Relaxed point defects in LaMo2Si2C (P4/mmm)

Each is one defect in a periodic cell, named by the atoms that it adds and removes. Nearby atoms may have rearranged, and its site needn't be the most stable one. Unless it was free, the lattice is the bulk crystal's, which may come from another functional.

One interstitial H atom (C2HLa2Mo4Si4), relaxed in r2SCAN with the lattice free:
13
Lattice="-4.2606 -4.2505 0 -4.2606 4.2505 0 0 4.2505 -5.4726" pbc="T T T"
La -4.263 0.108 -5.388
La -4.188 4.358 -5.388
Si -6.356 2.206 -4.174
Si -2.095 2.259 -4.174
Mo -4.225 -2.018 -2.667
Mo -2.096 0.108 -2.712
Mo -4.225 2.234 -2.667
Mo -6.355 0.108 -2.569
C -4.221 0.108 -2.639
C -4.23 4.358 -2.639
Si -2.095 2.173 -1.176
Si -6.356 2.293 -1.176
H -6.355 0.108 -0.822
